Relaxed point defects in BaTi5O11 (P21/c)

Each is one defect in a periodic cell, named by the atoms that it adds and removes. Nearby atoms may have rearranged, and its site needn't be the most stable one. Unless it was free, the lattice is the bulk crystal's, which may come from another functional.

One interstitial Cu atom (Ba8CuO88Ti40, charge +1), loosely relaxed in r2SCAN:
137
Lattice="-6.4271 0 7.5809 -8.662 0 -7.5859 0 -14.092 0" pbc="T T T"
Cu -8.654 -7.022 -7.576
Ti -9.481 -2.257 -6.382
O -8.165 -0.991 -6.273
Ti -8.027 -9.545 -6.12
O -7.907 -5.731 -5.857
Ba -9.908 -12.911 -5.832
O -6.566 -10.655 -5.743
Ti -6.378 -7.145 -5.493
O -10.705 -1.434 -4.993
O -9.27 -10.392 -4.791
O -9.072 -3.384 -4.732
O -7.462 -13 -4.593
O -7.534 -8.412 -4.465
O -5.916 -1.145 -4.397
Ti -7.603 -4.586 -4.322
Ti -6.193 -11.791 -4.167
O -6.045 -5.823 -3.991
O -11.814 -3.475 -3.728
O -4.269 -3.46 -3.726
O -10.175 -8.257 -3.583
Ti -9.993 -2.253 -3.39
Ti -8.632 -9.477 -3.257
O -10.275 -12.901 -3.17
O -8.663 -5.646 -3.104
O -8.726 -1.036 -2.983
O -7.137 -10.668 -2.84
O -6.92 -3.658 -2.807
O -5.495 -12.617 -2.572
Ti -12.703 -4.77 -2.565
Ti -5.169 -4.715 -2.587
O -11.365 -6.018 -2.495
O -3.841 -6.001 -2.48
Ti -11.279 -11.607 -2.362
Ti -3.731 -11.619 -2.347
Ba -13.008 -8.27 -2.155
O -11.078 -1.257 -2.054
O -3.54 -1.258 -2.053
O -2.253 -10.441 -1.96
Ba -5.581 -8.188 -2.028
Ti -9.76 -6.9 -2
O -9.804 -10.427 -1.949
Ti -9.624 -13.946 -1.767
Ti -2.081 -13.95 -1.758
O -9.602 -3.379 -1.829
O -2.086 -3.395 -1.821
O -8.325 -8.308 -1.725
Ba -6.299 -1.136 -1.738
Ti -8.129 -4.547 -1.427
O -8.03 -13.055 -1.294
Ti -6.72 -11.782 -1.192
O -13.891 -5.594 -1.187
O -6.37 -5.56 -1.204
O -12.477 -10.698 -0.974
O -4.943 -10.698 -0.979
O -12.265 -3.62 -0.936
O -4.734 -3.617 -0.949
O -10.673 -8.083 -0.785
O -3.131 -8.097 -0.824
O -10.742 -12.697 -0.666
O -3.211 -12.696 -0.671
O -1.524 -5.903 -0.583
O -9.122 -5.85 -0.604
Ti -10.765 -2.416 -0.509
Ti -3.26 -2.397 -0.496
Ti -1.913 -9.358 -0.391
Ti -9.418 -9.313 -0.377
O -9.234 -1.206 -0.186
O -1.702 -1.204 -0.184
O -7.603 -10.513 -0.045
O -0.06 -10.526 -0.029
O -15.022 -3.527 0.047
O -7.475 -3.534 0.064
O -13.373 -12.848 0.204
O -5.844 -12.847 0.205
Ti -13.17 -4.697 0.407
Ti -5.657 -4.732 0.398
Ti -11.815 -11.652 0.518
Ti -4.311 -11.642 0.529
O -5.956 -8.202 0.62
O -13.557 -8.15 0.6
O -11.866 -1.359 0.688
O -4.335 -1.356 0.687
O -11.952 -5.958 0.842
O -4.407 -5.968 0.803
O -10.341 -10.432 0.967
O -2.814 -10.435 0.955
O -10.13 -3.355 0.998
O -2.598 -3.35 0.997
O -8.704 -8.487 1.223
O -1.192 -8.461 1.202
Ti -8.356 -2.264 1.212
O -7.046 -0.993 1.316
Ti -6.945 -9.503 1.446
O -6.753 -5.744 1.739
Ba -8.777 -12.915 1.756
O -5.473 -10.673 1.846
Ti -12.991 -0.102 1.778
Ti -5.451 -0.105 1.79
Ti -5.32 -7.153 2.016
Ba -9.499 -5.86 2.045
O -12.823 -3.614 1.975
O -5.272 -3.622 1.972
O -11.534 -12.794 2.073
O -3.996 -12.796 2.076
Ba -2.073 -5.782 2.173
Ti -11.344 -2.434 2.365
Ti -3.795 -2.443 2.387
O -11.237 -8.052 2.498
O -3.715 -8.036 2.514
Ti -9.901 -9.333 2.606
Ti -2.378 -9.286 2.584
O -9.582 -1.433 2.591
O -8.156 -10.397 2.822
O -7.939 -3.384 2.859
O -6.349 -13.013 3.004
O -6.415 -8.407 3.122
O -4.802 -1.151 3.192
Ti -6.446 -4.579 3.273
Ti -5.081 -11.795 3.409
O -4.903 -5.798 3.601
O -10.804 -10.589 3.745
O -3.263 -10.576 3.752
O -9.031 -8.229 4.008
Ti -8.88 -2.255 4.185
Ti -7.475 -9.471 4.338
O -9.161 -12.911 4.415
O -7.546 -5.643 4.481
O -7.61 -1.05 4.612
O -6.005 -10.668 4.752
O -5.81 -3.662 4.807
O -4.371 -12.616 5.014
Ti -8.703 -6.91 5.512
O -7.176 -8.326 5.873
Ba -5.169 -1.142 5.851
Ti -7.057 -4.508 6.134
O -6.909 -13.058 6.293
Ti -5.592 -11.792 6.404

One interstitial Cu atom (Ba8CuO88Ti40, charge +3), loosely relaxed in r2SCAN:
137
Lattice="-6.4271 0 7.5809 -8.662 0 -7.5859 0 -14.092 0" pbc="T T T"
Cu -8.659 -7.05 -7.576
O -8.592 -3.55 -7.507
Ti -9.484 -2.279 -6.356
O -8.171 -1.014 -6.258
Ti -8.029 -9.566 -6.144
Ba -9.912 -12.94 -5.847
O -7.904 -5.756 -5.798
O -6.403 -3.649 -5.564
Ti -6.37 -7.108 -5.394
O -10.711 -1.476 -4.972
O -9.297 -10.339 -4.879
O -9.072 -3.41 -4.713
O -7.472 -13.006 -4.612
O -7.528 -8.434 -4.499
O -5.91 -1.16 -4.394
Ti -7.628 -4.593 -4.278
Ti -6.2 -11.807 -4.18
O -6.049 -5.871 -3.957
O -11.806 -3.547 -3.734
O -4.273 -3.48 -3.703
O -10.182 -8.264 -3.622
Ti -9.982 -2.273 -3.366
Ti -8.635 -9.472 -3.266
O -10.27 -12.931 -3.174
O -8.676 -5.666 -3.081
O -8.713 -1.065 -2.973
O -7.154 -10.686 -2.868
O -6.916 -3.686 -2.776
O -5.5 -12.631 -2.589
Ti -12.656 -4.745 -2.615
O -11.389 -6.051 -2.456
O -3.832 -6.009 -2.454
Ti -5.159 -4.717 -2.538
Ti -3.744 -11.652 -2.362
Ti -11.273 -11.663 -2.344
Ba -13 -8.3 -2.188
O -11.081 -1.297 -2.054
O -9.803 -10.449 -2
Ba -5.594 -8.205 -2.027
Ti -9.774 -6.92 -1.982
O -3.53 -1.291 -2.039
Ti -9.609 -13.977 -1.764
Ti -2.077 -13.975 -1.762
O -8.334 -8.33 -1.755
O -2.09 -3.457 -1.788
O -9.606 -3.415 -1.812
Ba -6.289 -1.153 -1.732
Ti -8.127 -4.586 -1.401
O -8.029 -13.08 -1.288
Ti -6.727 -11.799 -1.21
O -6.366 -5.581 -1.176
O -12.486 -10.719 -0.986
O -4.942 -10.714 -0.994
O -14.064 -5.788 -0.985
O -3.132 -8.128 -0.865
O -12.302 -3.72 -0.938
O -4.735 -3.636 -0.931
O -10.682 -8.125 -0.796
O -10.749 -12.711 -0.693
O -3.196 -12.694 -0.669
O -9.126 -5.887 -0.588
O -1.448 -6.028 -0.507
Ti -10.75 -2.438 -0.496
Ti -3.232 -2.416 -0.485
Ti -9.431 -9.358 -0.4
Ti -1.923 -9.4 -0.449
O -9.253 -1.236 -0.177
O -1.702 -1.226 -0.169
O -7.606 -10.529 -0.076
O -0.058 -10.552 -0.048
O -7.476 -3.572 0.091
O -13.375 -12.876 0.187
O -5.83 -12.86 0.192
Ti -5.656 -4.74 0.419
Ti -11.85 -11.683 0.501
Ti -4.325 -11.662 0.512
O -13.638 -8.074 0.524
Ti -13.146 -4.708 0.47
O -5.958 -8.217 0.6
O -11.883 -1.409 0.688
O -4.331 -1.389 0.708
O -4.402 -5.977 0.811
O -10.346 -10.463 0.949
O -11.947 -5.98 0.885
O -2.777 -10.385 0.953
O -1.017 -8.313 1.005
O -10.136 -3.385 1.011
O -2.596 -3.38 1.005
O -8.717 -8.522 1.193
Ti -8.346 -2.301 1.23
O -7.048 -1.018 1.305
Ti -6.957 -9.518 1.418
Ba -8.79 -12.95 1.752
O -5.473 -10.686 1.83
O -12.988 -10.648 1.809
O -6.751 -5.771 1.767
Ti -12.996 -0.129 1.781
Ti -5.462 -0.128 1.795
Ti -5.31 -7.183 1.989
Ba -9.496 -5.899 2.04
O -5.274 -3.653 2.013
O -11.546 -12.812 2.056
O -4.001 -12.804 2.071
Ba -2.078 -5.8 2.203
Ti -11.331 -2.452 2.384
Ti -3.82 -2.453 2.356
O -11.253 -8.093 2.477
O -3.696 -8.05 2.467
Ti -9.932 -9.383 2.56
Ti -2.427 -9.354 2.629
O -9.575 -1.472 2.609
O -8.165 -10.415 2.793
O -7.92 -3.411 2.88
O -6.366 -13.035 2.993
O -6.409 -8.435 3.097
O -4.809 -1.174 3.197
Ti -6.458 -4.655 3.299
Ti -5.102 -11.822 3.383
O -4.901 -5.839 3.635
O -10.804 -10.625 3.725
O -3.275 -10.555 3.75
O -9.035 -8.23 3.978
Ti -8.875 -2.302 4.198
Ti -7.456 -9.5 4.292
O -9.167 -12.945 4.415
O -7.557 -5.665 4.512
O -7.606 -1.098 4.633
O -6.009 -10.689 4.732
O -5.79 -3.767 4.903
O -4.364 -12.625 4.987
Ti -8.723 -6.994 5.424
O -8.674 -10.454 5.587
O -7.177 -8.345 5.821
Ba -5.167 -1.158 5.865
Ti -7.046 -4.527 6.187
O -6.905 -13.084 6.277
Ti -5.599 -11.811 6.379

One interstitial Cu atom (Ba8CuO88Ti40, charge +2, atomic moments summing to 1 μB), loosely relaxed in r2SCAN:
137
Lattice="-6.4271 0 7.5809 -8.662 0 -7.5859 0 -14.092 0" pbc="T T T"
O -8.599 -3.56 -7.524
Ti -9.479 -2.29 -6.377
O -8.174 -1.014 -6.278
Ti -8.071 -9.522 -6.156
Ba -9.903 -12.937 -5.839
O -6.594 -10.686 -5.754
O -7.878 -5.768 -5.847
Ti -6.441 -7.171 -5.586
O -10.71 -1.46 -4.998
O -9.278 -10.407 -4.773
O -9.062 -3.406 -4.729
O -7.477 -13.03 -4.595
O -7.53 -8.425 -4.476
O -5.928 -1.171 -4.402
Ti -7.579 -4.608 -4.326
Ti -6.211 -11.814 -4.196
O -6.032 -5.824 -3.976
O -11.828 -3.48 -3.735
O -4.288 -3.521 -3.733
O -10.149 -8.231 -3.59
Ti -10.008 -2.28 -3.404
Ti -8.586 -9.484 -3.266
O -10.282 -12.929 -3.177
O -8.678 -5.656 -3.106
O -8.736 -1.08 -2.976
O -7.125 -10.678 -2.849
O -6.932 -3.707 -2.76
O -5.489 -12.626 -2.594
Ti -5.165 -4.795 -2.578
Ti -12.714 -4.728 -2.583
O -11.386 -6.015 -2.486
O -3.836 -6.043 -2.485
Ti -11.283 -11.639 -2.363
Ti -3.738 -11.626 -2.376
Ba -5.448 -8.305 -2.185
Ti -9.827 -6.949 -2.118
O -11.089 -1.279 -2.062
O -3.54 -1.284 -2.065
O -9.794 -10.447 -1.983
O -2.261 -10.447 -1.975
Ba -13.13 -8.207 -2.037
Ti -9.63 -13.968 -1.771
Ti -2.083 -13.966 -1.784
O -9.644 -3.43 -1.823
O -8.283 -8.328 -1.724
Ba -6.289 -1.16 -1.74
Ti -8.176 -4.512 -1.457
O -8.028 -13.08 -1.312
Ti -6.714 -11.814 -1.2
O -13.919 -5.578 -1.212
O -6.406 -5.672 -1.137
O -12.491 -10.713 -0.997
O -4.936 -10.718 -0.99
O -12.288 -3.637 -0.961
O -10.674 -8.115 -0.853
O -4.741 -3.664 -0.946
O -3.132 -8.11 -0.796
O -10.751 -12.701 -0.682
O -3.201 -12.713 -0.683
O -9.016 -5.964 -0.566
O -1.582 -5.874 -0.608
Ti -10.809 -2.409 -0.499
Ti -3.222 -2.434 -0.513
Ti -9.469 -9.388 -0.415
Ti -1.881 -9.345 -0.394
O -9.256 -1.222 -0.192
O -1.702 -1.232 -0.191
O -7.605 -10.551 -0.046
Cu -7.544 -7.043 -0.002
O -7.484 -3.538 0.04
O -13.387 -12.861 0.187
O -5.833 -12.868 0.188
Ti -13.208 -4.747 0.389
Ti -5.62 -4.702 0.413
Ti -11.866 -11.656 0.509
Ti -4.279 -11.682 0.495
O -13.506 -8.217 0.604
O -6.074 -8.124 0.562
O -11.889 -1.377 0.679
O -4.337 -1.389 0.678
O -11.957 -5.981 0.792
O -4.414 -5.974 0.848
O -10.348 -10.426 0.941
O -2.801 -10.455 0.956
O -10.153 -3.373 0.985
O -2.598 -3.379 0.993
O -8.683 -8.419 1.131
O -1.169 -8.513 1.207
Ti -8.374 -2.279 1.195
O -7.061 -1.011 1.308
Ti -6.914 -9.579 1.45
Ba -8.799 -12.932 1.735
O -6.807 -5.76 1.717
O -5.446 -10.66 1.818
Ti -13.007 -0.125 1.776
Ti -5.459 -0.123 1.768
Ba -1.957 -5.884 2.033
O -12.828 -3.644 1.97
O -5.295 -3.644 1.978
O -11.549 -12.807 2.06
O -4 -12.812 2.058
Ti -5.258 -7.142 2.112
Ba -9.641 -5.786 2.181
Ti -11.349 -2.462 2.373
Ti -3.805 -2.452 2.359
O -3.702 -8.076 2.48
O -11.253 -8.048 2.481
Ti -2.373 -9.365 2.58
Ti -9.924 -9.296 2.577
O -9.601 -1.465 2.59
O -8.156 -10.383 2.754
O -7.964 -3.413 2.844
O -6.353 -13.011 2.972
O -6.41 -8.434 3.103
O -4.806 -1.162 3.174
Ti -6.503 -4.609 3.262
Ti -5.081 -11.81 3.399
O -4.941 -5.86 3.585
O -10.801 -10.569 3.73
O -3.261 -10.61 3.731
O -9.057 -8.267 3.972
Ti -8.879 -2.279 4.191
Ti -7.505 -9.48 4.32
O -9.161 -12.919 4.397
O -7.559 -5.667 4.472
O -7.613 -1.062 4.59
O -6.027 -10.685 4.725
O -5.812 -3.685 4.768
O -4.379 -12.631 4.993
Ti -8.649 -6.92 5.583
O -8.495 -3.406 5.749
O -7.21 -8.324 5.842
Ba -5.187 -1.155 5.834
Ti -7.018 -4.569 6.152
O -6.915 -13.078 6.274
Ti -5.61 -11.802 6.373
O -6.49 -10.532 7.52

One interstitial Ag atom (AgBa8O88Ti40, charge +1), loosely relaxed in r2SCAN:
137
Lattice="-6.4271 0 7.5809 -8.662 0 -7.5859 0 -14.092 0" pbc="T T T"
Ti -9.473 -2.294 -6.388
O -8.169 -1.016 -6.282
Ti -8.073 -9.527 -6.151
O -7.871 -5.764 -5.857
Ba -9.903 -12.939 -5.841
O -6.601 -10.696 -5.745
Ti -6.447 -7.175 -5.579
O -10.704 -1.441 -5.015
O -9.287 -10.429 -4.783
O -9.062 -3.397 -4.741
O -7.474 -13.034 -4.591
O -7.547 -8.433 -4.48
O -5.925 -1.166 -4.407
Ti -7.563 -4.586 -4.325
Ti -6.206 -11.817 -4.18
O -6.011 -5.802 -4.003
O -4.396 -10.605 -3.836
O -11.814 -3.472 -3.742
O -10.167 -8.275 -3.598
Ti -10.001 -2.248 -3.417
Ti -8.605 -9.499 -3.266
O -10.287 -12.925 -3.181
O -8.65 -5.668 -3.114
O -8.733 -1.045 -2.996
O -7.13 -10.692 -2.843
O -6.937 -3.649 -2.815
O -5.497 -12.644 -2.577
Ti -5.16 -4.776 -2.584
Ti -12.724 -4.73 -2.612
O -11.405 -6.038 -2.547
O -3.819 -6.026 -2.514
Ti -11.297 -11.649 -2.363
Ti -3.742 -11.635 -2.367
Ba -5.46 -8.298 -2.162
Ti -9.848 -6.914 -2.092
O -11.094 -1.264 -2.071
O -3.538 -1.277 -2.064
O -9.81 -10.473 -1.968
O -2.272 -10.449 -1.951
Ba -13.133 -8.21 -2.043
O -9.619 -3.369 -1.857
Ti -9.634 -13.96 -1.767
Ti -2.082 -13.97 -1.779
O -8.326 -8.357 -1.765
Ba -6.292 -1.157 -1.748
Ti -8.197 -4.503 -1.475
O -8.037 -13.071 -1.294
Ti -6.712 -11.813 -1.188
O -13.917 -5.58 -1.221
O -6.333 -5.543 -1.234
O -12.504 -10.717 -0.992
O -4.94 -10.73 -0.98
O -12.268 -3.642 -0.96
O -4.717 -3.622 -0.942
O -10.67 -8.119 -0.832
O -3.134 -8.092 -0.794
O -10.769 -12.721 -0.684
O -3.205 -12.722 -0.673
O -9.292 -5.769 -0.664
O -1.581 -5.866 -0.609
Ti -10.815 -2.409 -0.519
Ti -3.216 -2.429 -0.517
Ti -9.479 -9.408 -0.408
Ti -1.888 -9.331 -0.383
O -9.25 -1.218 -0.204
O -1.687 -1.225 -0.201
O -0.074 -10.537 -0.053
O -7.605 -10.535 -0.047
Ag -7.57 -7.031 0.011
O -15.014 -3.555 0.048
O -7.484 -3.558 0.042
O -13.403 -12.866 0.197
O -5.838 -12.873 0.199
Ti -13.198 -4.758 0.378
Ti -5.611 -4.685 0.404
Ti -11.871 -11.663 0.513
Ti -4.272 -11.681 0.514
O -13.507 -8.225 0.606
O -5.823 -8.307 0.656
O -11.883 -1.369 0.669
O -4.32 -1.37 0.68
O -11.956 -5.999 0.79
O -4.417 -5.972 0.829
O -10.373 -10.47 0.938
O -2.818 -10.45 0.955
O -10.148 -3.359 0.976
O -2.584 -3.375 0.988
O -8.755 -8.554 1.232
O -1.171 -8.511 1.216
Ti -8.375 -2.279 1.183
O -7.051 -1.02 1.29
Ti -6.895 -9.591 1.47
Ba -8.797 -12.936 1.743
O -6.759 -5.733 1.761
Ti -13.008 -0.12 1.773
Ti -5.454 -0.131 1.763
O -5.467 -10.717 1.85
O -12.815 -3.642 1.947
Ba -1.954 -5.883 2.037
O -5.278 -3.618 1.964
O -11.551 -12.814 2.061
O -3.995 -12.826 2.067
Ti -5.241 -7.178 2.087
Ba -9.64 -5.78 2.173
Ti -11.346 -2.452 2.363
Ti -3.792 -2.443 2.359
O -11.27 -8.063 2.51
O -3.685 -8.055 2.536
Ti -2.365 -9.362 2.607
Ti -9.931 -9.311 2.585
O -9.592 -1.446 2.573
O -8.15 -10.443 2.813
O -7.959 -3.398 2.839
O -6.356 -13.044 2.99
O -6.436 -8.425 3.112
O -4.802 -1.166 3.177
Ti -6.484 -4.592 3.263
Ti -5.088 -11.841 3.412
O -4.923 -5.816 3.593
O -3.275 -10.619 3.737
O -10.693 -3.485 3.833
O -9.076 -8.287 3.998
Ti -8.884 -2.273 4.176
Ti -7.524 -9.505 4.32
O -9.165 -12.924 4.403
O -7.543 -5.658 4.476
O -7.615 -1.056 4.586
O -6.025 -10.694 4.737
O -5.802 -3.661 4.779
O -4.385 -12.65 5.01
Ti -8.643 -6.915 5.576
O -8.488 -3.395 5.741
Ba -5.186 -1.154 5.836
O -7.218 -8.326 5.854
Ti -7.015 -4.565 6.147
O -6.92 -13.075 6.277
Ti -5.615 -11.798 6.383

One interstitial Ag atom (AgBa8O88Ti40, charge +3), loosely relaxed in r2SCAN:
137
Lattice="-6.4271 0 7.5809 -8.662 0 -7.5859 0 -14.092 0" pbc="T T T"
O -8.587 -3.549 -7.501
Ti -9.466 -2.287 -6.359
O -8.171 -1.002 -6.284
Ti -8.082 -9.506 -6.183
Ba -9.91 -12.932 -5.853
O -6.602 -10.675 -5.77
O -7.865 -5.758 -5.839
Ti -6.434 -7.167 -5.607
O -6.391 -3.637 -5.596
O -10.697 -1.439 -4.99
O -9.296 -10.409 -4.815
O -9.048 -3.392 -4.719
O -7.487 -13.02 -4.6
O -7.533 -8.425 -4.506
O -5.932 -1.158 -4.396
Ti -7.573 -4.624 -4.309
Ti -6.216 -11.808 -4.213
O -6.018 -5.811 -3.965
O -11.815 -3.452 -3.719
O -4.274 -3.52 -3.733
O -10.161 -8.225 -3.633
Ti -10 -2.264 -3.4
Ti -8.574 -9.503 -3.314
O -10.289 -12.935 -3.193
O -8.666 -5.655 -3.102
O -8.723 -1.073 -2.967
O -7.126 -10.675 -2.867
O -6.922 -3.702 -2.735
O -5.489 -12.613 -2.608
Ti -12.698 -4.692 -2.561
Ti -5.133 -4.742 -2.594
O -11.377 -5.998 -2.493
O -3.841 -6.024 -2.475
Ti -11.305 -11.66 -2.387
Ti -3.727 -11.628 -2.37
Ba -5.442 -8.304 -2.222
Ti -9.849 -6.976 -2.199
O -11.083 -1.266 -2.059
O -3.535 -1.272 -2.063
O -9.807 -10.458 -2.024
Ba -13.133 -8.189 -2.037
Ti -9.625 -13.956 -1.779
Ti -2.071 -13.953 -1.794
O -8.327 -8.363 -1.804
O -9.641 -3.419 -1.818
Ba -6.281 -1.137 -1.728
Ti -8.169 -4.461 -1.447
O -8.029 -13.065 -1.319
Ti -6.711 -11.807 -1.222
O -13.91 -5.561 -1.196
O -6.447 -5.66 -1.076
O -12.496 -10.705 -1.011
O -4.94 -10.71 -0.999
O -10.679 -8.114 -0.887
O -4.745 -3.667 -0.943
O -12.273 -3.622 -0.948
O -3.142 -8.095 -0.805
O -10.757 -12.689 -0.696
O -3.203 -12.7 -0.699
O -9.088 -5.927 -0.572
O -1.581 -5.86 -0.594
Ti -9.512 -9.42 -0.477
Ti -10.796 -2.382 -0.494
Ti -3.199 -2.406 -0.498
Ti -1.894 -9.335 -0.406
O -9.255 -1.2 -0.186
O -1.699 -1.215 -0.188
O -7.608 -10.538 -0.066
Ag -7.547 -7.035 -0.004
O -7.483 -3.522 0.051
O -13.389 -12.852 0.181
O -5.836 -12.86 0.176
Ti -13.195 -4.727 0.398
Ti -11.888 -11.658 0.494
Ti -4.289 -11.686 0.481
Ti -5.575 -4.653 0.472
O -13.506 -8.203 0.587
O -6.002 -8.14 0.565
O -11.885 -1.367 0.692
O -4.332 -1.377 0.686
O -11.947 -5.971 0.795
O -10.342 -10.403 0.933
O -2.815 -10.444 0.938
O -4.405 -5.956 0.878
O -10.147 -3.354 0.987
O -2.591 -3.363 1.003
O -8.645 -8.409 1.071
O -1.179 -8.503 1.186
Ti -8.372 -2.257 1.208
O -7.059 -0.997 1.309
Ti -6.92 -9.608 1.441
Ba -8.809 -12.929 1.724
O -5.447 -10.646 1.806
O -6.761 -5.704 1.789
Ti -13.015 -0.111 1.784
Ti -5.46 -0.108 1.772
O -4.005 -12.8 2.047
Ba -1.948 -5.875 2.032
O -5.279 -3.611 2.016
O -11.552 -12.795 2.055
Ti -5.239 -7.095 2.196
Ba -9.647 -5.755 2.212
Ti -11.363 -2.437 2.358
Ti -3.783 -2.413 2.377
O -3.709 -8.07 2.484
O -11.247 -8.04 2.467
Ti -2.386 -9.378 2.554
Ti -9.953 -9.316 2.586
O -9.601 -1.454 2.597
O -8.166 -10.367 2.727
O -7.961 -3.388 2.855
O -6.362 -12.991 2.959
O -6.42 -8.412 3.095
O -4.798 -1.133 3.182
Ti -6.515 -4.565 3.301
Ti -5.088 -11.795 3.393
O -4.926 -5.846 3.624
O -3.273 -10.616 3.708
O -10.813 -10.544 3.725
O -9.071 -8.254 3.956
Ti -8.874 -2.254 4.203
Ti -7.515 -9.445 4.301
O -9.157 -12.909 4.388
O -7.555 -5.64 4.497
O -7.6 -1.045 4.59
O -6.04 -10.673 4.713
O -5.792 -3.659 4.802
O -4.393 -12.626 4.981
O -8.698 -10.429 5.588
Ti -8.652 -6.895 5.6
O -7.223 -8.309 5.828
O -8.485 -3.388 5.76
Ba -5.175 -1.136 5.845
Ti -7.005 -4.554 6.175
O -6.917 -13.063 6.277
Ti -5.622 -11.777 6.359
O -6.502 -10.514 7.495

One interstitial Ag atom (AgBa8O88Ti40, charge -1), loosely relaxed in r2SCAN:
137
Lattice="-6.4271 0 7.5809 -8.662 0 -7.5859 0 -14.092 0" pbc="T T T"
Ti -9.508 -2.222 -6.403
O -8.151 -0.969 -6.284
Ti -8.037 -9.625 -6.095
Ba -9.902 -12.912 -5.857
O -8.202 -5.992 -5.674
Ti -6.351 -7.132 -5.37
O -6.238 -3.613 -5.191
O -10.709 -1.416 -5.002
O -9.272 -10.421 -4.787
O -9.035 -3.387 -4.806
O -7.438 -12.97 -4.615
O -7.526 -8.502 -4.47
O -5.85 -1.066 -4.399
Ti -7.559 -4.61 -4.345
Ti -6.151 -11.789 -4.165
O -5.978 -5.903 -3.939
O -11.761 -3.536 -3.857
O -10.159 -8.274 -3.589
Ti -9.945 -2.263 -3.433
O -10.236 -12.886 -3.197
Ti -8.614 -9.47 -3.237
O -8.613 -5.677 -3.031
O -8.68 -1.03 -3.035
O -7.119 -10.684 -2.836
O -6.942 -3.672 -2.735
O -5.459 -12.612 -2.572
Ti -12.668 -4.733 -2.568
Ti -5.166 -4.688 -2.601
O -11.344 -6.03 -2.525
Ti -11.254 -11.614 -2.377
O -3.787 -5.946 -2.354
Ti -3.689 -11.612 -2.338
Ba -12.921 -8.33 -2.288
O -11.017 -1.222 -2.106
O -3.539 -1.224 -2.084
Ba -5.532 -8.169 -1.991
Ti -9.745 -6.869 -1.984
O -9.79 -10.435 -1.937
O -9.542 -3.356 -1.862
O -2.157 -3.418 -1.851
Ti -9.59 -13.957 -1.809
Ti -2.056 -13.962 -1.759
Ba -6.284 -1.147 -1.751
O -8.301 -8.313 -1.72
Ti -8.115 -4.562 -1.432
O -7.991 -13.061 -1.309
O -12.128 -3.479 -1.291
Ti -6.698 -11.778 -1.191
O -6.37 -5.579 -1.197
O -12.455 -10.706 -0.981
O -4.926 -10.683 -0.975
O -4.768 -3.571 -0.941
O -10.663 -8.102 -0.778
O -3.092 -8.082 -0.792
O -10.711 -12.707 -0.689
O -3.181 -12.658 -0.671
O -9.173 -5.839 -0.565
Ti -10.747 -2.425 -0.551
O -1.237 -5.957 -0.464
Ti -3.271 -2.372 -0.539
Ti -9.405 -9.311 -0.367
Ti -1.859 -9.311 -0.38
O -9.208 -1.199 -0.217
O -1.781 -1.112 -0.176
O -0.074 -10.619 0.008
O -7.58 -10.529 -0.029
Ti -14.538 -6.611 0.149
O -7.464 -3.535 0.078
O -13.328 -12.857 0.191
O -5.812 -12.831 0.205
Ti -5.666 -4.72 0.37
Ag -13.283 -4.059 0.44
Ti -11.763 -11.658 0.505
Ti -4.287 -11.617 0.532
O -13.698 -8.249 0.469
O -5.946 -8.211 0.606
O -11.878 -1.39 0.668
O -4.357 -1.332 0.668
O -12.401 -6.178 0.768
O -4.409 -5.968 0.764
O -10.295 -10.455 0.966
O -2.781 -10.416 0.952
O -10.123 -3.342 0.985
O -2.614 -3.322 0.961
O -8.672 -8.483 1.23
O -1.13 -8.442 1.204
Ti -8.331 -2.251 1.192
O -7.031 -0.97 1.296
Ti -6.924 -9.495 1.452
O -6.775 -5.759 1.694
Ba -8.745 -12.896 1.752
O -12.947 -10.657 1.822
Ti -12.978 -0.095 1.765
Ti -5.418 -0.106 1.776
O -5.442 -10.661 1.852
O -5.273 -3.613 1.938
Ti -5.315 -7.125 2.001
Ba -9.53 -5.846 2.027
O -11.495 -12.785 2.064
O -3.975 -12.789 2.075
Ba -2.163 -5.742 2.207
Ti -3.793 -2.457 2.352
Ti -11.287 -2.392 2.377
O -11.185 -8.077 2.469
O -3.696 -8.05 2.465
Ti -9.866 -9.324 2.622
Ti -2.346 -9.28 2.565
O -9.53 -1.401 2.585
O -8.104 -10.389 2.843
O -7.922 -3.364 2.84
O -6.333 -13.003 3.004
O -6.39 -8.395 3.126
Ti -6.432 -4.606 3.232
O -4.791 -1.15 3.179
Ti -5.07 -11.792 3.411
O -4.901 -5.812 3.509
O -3.241 -10.57 3.748
O -10.785 -10.576 3.762
O -10.608 -3.43 3.895
O -8.996 -8.197 4.042
Ti -8.861 -2.27 4.169
O -9.129 -12.89 4.41
Ti -7.455 -9.434 4.358
O -7.581 -5.638 4.418
O -7.578 -1.067 4.644
O -5.982 -10.664 4.762
O -5.751 -3.667 4.765
O -4.339 -12.62 5.001
Ti -8.642 -6.874 5.543
O -8.653 -10.402 5.626
Ba -5.125 -1.131 5.819
O -7.084 -8.306 5.926
Ti -7.055 -4.482 6.014
O -5.282 -5.765 6.172
O -6.872 -13.072 6.273
Ti -5.569 -11.799 6.408
O -6.573 -3.295 7.408
